Relaxed structures from a DFT study of CHOH adsorbed on Ru(10-11)

They can include metastable forms and reference structures, such as a clean host or a free molecule. Learned potentials proposed many of the starting structures, and made any amorphous part.

A slab (CH2ORu56), relaxed in rev-vdW-DF2 with the first 28 atoms held:
60
Lattice="9.7555 0 0 -4.8777 9.4871 0 0 0 22.5" pbc="T T F"
Ru 3.493 0 6
Ru 8.371 1.355 6
Ru 3.493 2.711 6
Ru -1.385 4.066 6
Ru 3.493 5.421 6
Ru -1.385 6.777 6
Ru 3.493 8.132 6
Ru 0.866 0 6.343
Ru 5.743 1.355 6.343
Ru 0.866 2.711 6.343
Ru 5.744 4.066 6.343
Ru 0.866 5.421 6.343
Ru 5.744 6.777 6.343
Ru 0.866 8.132 6.343
Ru 7.241 0 8.058
Ru 2.363 1.355 8.058
Ru 7.241 2.711 8.058
Ru 2.363 4.066 8.058
Ru -2.515 5.421 8.058
Ru 2.363 6.777 8.058
Ru -2.515 8.132 8.058
Ru 4.614 0 8.401
Ru -0.264 1.355 8.401
Ru 4.614 2.711 8.401
Ru -0.264 4.066 8.401
Ru 4.614 5.421 8.401
Ru -0.264 6.777 8.401
Ru 4.614 8.132 8.401
Ru 1.224 0.013 10.139
Ru 1.221 2.709 10.135
Ru 6.102 4.075 10.136
Ru 1.226 8.131 10.142
Ru 6.107 1.364 10.167
Ru 1.214 5.426 10.153
Ru 6.096 6.789 10.155
Ru 8.346 0 10.485
Ru 3.482 1.364 10.455
Ru 8.352 2.722 10.478
Ru 3.472 4.066 10.497
Ru -1.409 5.436 10.486
Ru 3.474 6.776 10.485
Ru -1.399 8.143 10.498
Ru 0.128 1.362 12.13
Ru 0.123 4.065 12.145
Ru 5.005 5.437 12.145
Ru 0.122 6.768 12.145
Ru 5.003 8.142 12.142
Ru 4.981 0.04 12.215
Ru 5.003 2.71 12.193
Ru 7.274 1.394 12.449
Ru 7.203 4.072 12.421
Ru 2.331 5.423 12.422
Ru -2.543 6.784 12.431
Ru 2.341 8.11 12.437
Ru 2.348 2.734 12.464
Ru -2.54 9.478 12.466
C 3.706 1.368 13.349
H 1.504 9.485 13.441
O 3.821 1.311 14.715
H 3.591 2.179 15.109

A slab (CH2ORu56), relaxed in rev-vdW-DF2 with the first 28 atoms held:
60
Lattice="9.7555 0 0 -4.8777 9.4871 0 0 0 22.5" pbc="T T F"
Ru 3.493 0 6
Ru 8.371 1.355 6
Ru 3.493 2.711 6
Ru -1.385 4.066 6
Ru 3.493 5.421 6
Ru -1.385 6.777 6
Ru 3.493 8.132 6
Ru 0.866 0 6.343
Ru 5.743 1.355 6.343
Ru 0.866 2.711 6.343
Ru 5.744 4.066 6.343
Ru 0.866 5.421 6.343
Ru 5.744 6.777 6.343
Ru 0.866 8.132 6.343
Ru 7.241 0 8.058
Ru 2.363 1.355 8.058
Ru 7.241 2.711 8.058
Ru 2.363 4.066 8.058
Ru -2.515 5.421 8.058
Ru 2.363 6.777 8.058
Ru -2.515 8.132 8.058
Ru 4.614 0 8.401
Ru -0.264 1.355 8.401
Ru 4.614 2.711 8.401
Ru -0.264 4.066 8.401
Ru 4.614 5.421 8.401
Ru -0.264 6.777 8.401
Ru 4.614 8.132 8.401
Ru 1.226 5.43 10.148
Ru 1.23 8.138 10.146
Ru 1.232 0.005 10.151
Ru 6.106 1.363 10.151
Ru 1.217 2.722 10.152
Ru 6.101 4.065 10.159
Ru 6.115 6.793 10.167
Ru -1.381 8.162 10.449
Ru 8.357 0.011 10.485
Ru 3.469 1.364 10.489
Ru 8.354 2.721 10.501
Ru 3.486 4.07 10.483
Ru -1.411 5.427 10.493
Ru 3.491 6.777 10.487
Ru 4.998 2.682 12.144
Ru 0.135 4.079 12.147
Ru 0.117 6.793 12.14
Ru 4.996 8.168 12.142
Ru 0.127 9.484 12.14
Ru 0.143 1.364 12.153
Ru 5.019 5.436 12.188
Ru 2.347 0 12.429
Ru 7.219 1.337 12.425
Ru 2.346 2.726 12.425
Ru 2.333 5.429 12.418
Ru 2.345 8.128 12.422
Ru 7.259 4.022 12.46
Ru -2.531 6.777 12.511
C 6.064 5.833 13.924
O 6.748 4.658 14.504
H 5.584 6.397 14.74
H 6.07 4.057 14.882

A slab (CH2ORu56), relaxed in rev-vdW-DF2 with the first 28 atoms held:
60
Lattice="9.7555 0 0 -4.8777 9.4871 0 0 0 22.5" pbc="T T F"
Ru 3.493 0 6
Ru 8.371 1.355 6
Ru 3.493 2.711 6
Ru -1.385 4.066 6
Ru 3.493 5.421 6
Ru -1.385 6.777 6
Ru 3.493 8.132 6
Ru 0.866 0 6.343
Ru 5.743 1.355 6.343
Ru 0.866 2.711 6.343
Ru 5.744 4.066 6.343
Ru 0.866 5.421 6.343
Ru 5.744 6.777 6.343
Ru 0.866 8.132 6.343
Ru 7.241 0 8.058
Ru 2.363 1.355 8.058
Ru 7.241 2.711 8.058
Ru 2.363 4.066 8.058
Ru -2.515 5.421 8.058
Ru 2.363 6.777 8.058
Ru -2.515 8.132 8.058
Ru 4.614 0 8.401
Ru -0.264 1.355 8.401
Ru 4.614 2.711 8.401
Ru -0.264 4.066 8.401
Ru 4.614 5.421 8.401
Ru -0.264 6.777 8.401
Ru 4.614 8.132 8.401
Ru 6.104 1.355 10.142
Ru 1.224 2.723 10.14
Ru 1.221 5.42 10.135
Ru 6.102 6.786 10.136
Ru 1.219 0.013 10.155
Ru 6.107 4.074 10.167
Ru 1.214 8.137 10.153
Ru 8.352 -0.001 10.485
Ru 3.479 1.367 10.499
Ru 8.346 2.711 10.485
Ru 3.482 4.074 10.455
Ru -1.404 5.432 10.478
Ru 3.472 6.777 10.497
Ru -1.409 8.147 10.486
Ru 0.126 1.366 12.142
Ru 0.128 4.073 12.13
Ru 0.123 6.776 12.145
Ru 5.005 8.147 12.145
Ru 0.123 9.478 12.145
Ru 4.982 2.75 12.215
Ru 5.003 5.421 12.193
Ru 2.335 0.008 12.431
Ru 7.219 1.333 12.437
Ru 7.274 4.105 12.449
Ru -2.552 6.782 12.421
Ru 2.331 8.134 12.422
Ru 2.338 2.702 12.467
Ru 2.348 5.445 12.463
C 3.706 4.08 13.348
H 6.382 2.707 13.441
O 3.82 4.024 14.715
H 3.604 4.897 15.107

A slab (CH2ORu56), relaxed in rev-vdW-DF2 with the first 28 atoms held:
60
Lattice="9.7555 0 0 -4.8777 9.4871 0 0 0 22.5" pbc="T T F"
Ru 3.493 0 6
Ru 8.371 1.355 6
Ru 3.493 2.711 6
Ru -1.385 4.066 6
Ru 3.493 5.421 6
Ru -1.385 6.777 6
Ru 3.493 8.132 6
Ru 0.866 0 6.343
Ru 5.743 1.355 6.343
Ru 0.866 2.711 6.343
Ru 5.744 4.066 6.343
Ru 0.866 5.421 6.343
Ru 5.744 6.777 6.343
Ru 0.866 8.132 6.343
Ru 7.241 0 8.058
Ru 2.363 1.355 8.058
Ru 7.241 2.711 8.058
Ru 2.363 4.066 8.058
Ru -2.515 5.421 8.058
Ru 2.363 6.777 8.058
Ru -2.515 8.132 8.058
Ru 4.614 0 8.401
Ru -0.264 1.355 8.401
Ru 4.614 2.711 8.401
Ru -0.264 4.066 8.401
Ru 4.614 5.421 8.401
Ru -0.264 6.777 8.401
Ru 4.614 8.132 8.401
Ru 1.227 0.004 10.15
Ru 1.218 5.417 10.147
Ru 6.105 6.782 10.15
Ru 6.107 1.363 10.15
Ru 1.228 2.717 10.152
Ru 6.093 4.079 10.157
Ru 1.235 8.148 10.167
Ru 8.374 0.029 10.448
Ru 3.474 1.369 10.486
Ru 8.349 2.718 10.49
Ru 3.473 4.078 10.502
Ru -1.39 5.423 10.485
Ru 3.472 6.784 10.483
Ru -1.395 8.137 10.48
Ru 5 0.034 12.141
Ru 0.129 1.349 12.139
Ru 0.118 4.032 12.144
Ru 5.013 5.434 12.149
Ru 4.998 8.143 12.135
Ru 5.023 2.72 12.153
Ru 0.146 6.775 12.174
Ru 7.222 1.351 12.427
Ru 2.345 2.689 12.429
Ru 7.229 4.086 12.427
Ru -2.538 6.786 12.419
Ru -2.526 9.482 12.427
Ru 2.377 5.39 12.478
Ru 2.344 8.15 12.503
C 1.381 6.867 13.833
H 1.974 5.861 14.177
H 0.415 8.065 14.959
O 0.981 7.273 15.081

A slab (CH2ORu56), relaxed in rev-vdW-DF2 with the first 28 atoms held:
60
Lattice="9.7555 0 0 -4.8777 9.4871 0 0 0 22.5" pbc="T T F"
Ru 3.493 0 6
Ru 8.371 1.355 6
Ru 3.493 2.711 6
Ru -1.385 4.066 6
Ru 3.493 5.421 6
Ru -1.385 6.777 6
Ru 3.493 8.132 6
Ru 0.866 0 6.343
Ru 5.743 1.355 6.343
Ru 0.866 2.711 6.343
Ru 5.744 4.066 6.343
Ru 0.866 5.421 6.343
Ru 5.744 6.777 6.343
Ru 0.866 8.132 6.343
Ru 7.241 0 8.058
Ru 2.363 1.355 8.058
Ru 7.241 2.711 8.058
Ru 2.363 4.066 8.058
Ru -2.515 5.421 8.058
Ru 2.363 6.777 8.058
Ru -2.515 8.132 8.058
Ru 4.614 0 8.401
Ru -0.264 1.355 8.401
Ru 4.614 2.711 8.401
Ru -0.264 4.066 8.401
Ru 4.614 5.421 8.401
Ru -0.264 6.777 8.401
Ru 4.614 8.132 8.401
Ru 1.244 -0.001 10.117
Ru 6.085 1.366 10.114
Ru 6.113 4.066 10.135
Ru 6.099 6.783 10.15
Ru 1.229 2.714 10.16
Ru 1.215 5.426 10.17
Ru 1.225 8.149 10.157
Ru 8.364 0.028 10.499
Ru 3.476 1.36 10.478
Ru 8.35 2.709 10.492
Ru 3.469 4.076 10.482
Ru -1.406 5.426 10.494
Ru 3.469 6.782 10.476
Ru -1.4 8.133 10.487
Ru 5.026 0.021 12.148
Ru 5.024 2.705 12.132
Ru 5.024 5.434 12.136
Ru 0.136 6.795 12.146
Ru 5.008 8.127 12.137
Ru 0.121 1.384 12.234
Ru 0.154 4.087 12.153
Ru 2.33 0.014 12.416
Ru 2.394 2.72 12.436
Ru 2.37 5.448 12.429
Ru -2.539 6.803 12.429
Ru 2.345 8.126 12.43
Ru 7.242 1.341 12.532
Ru 7.182 4.102 12.469
C 8.721 1.966 13.816
O -1.037 3.446 14.029
H 8.818 1.485 14.803
H -0.888 3.726 14.956
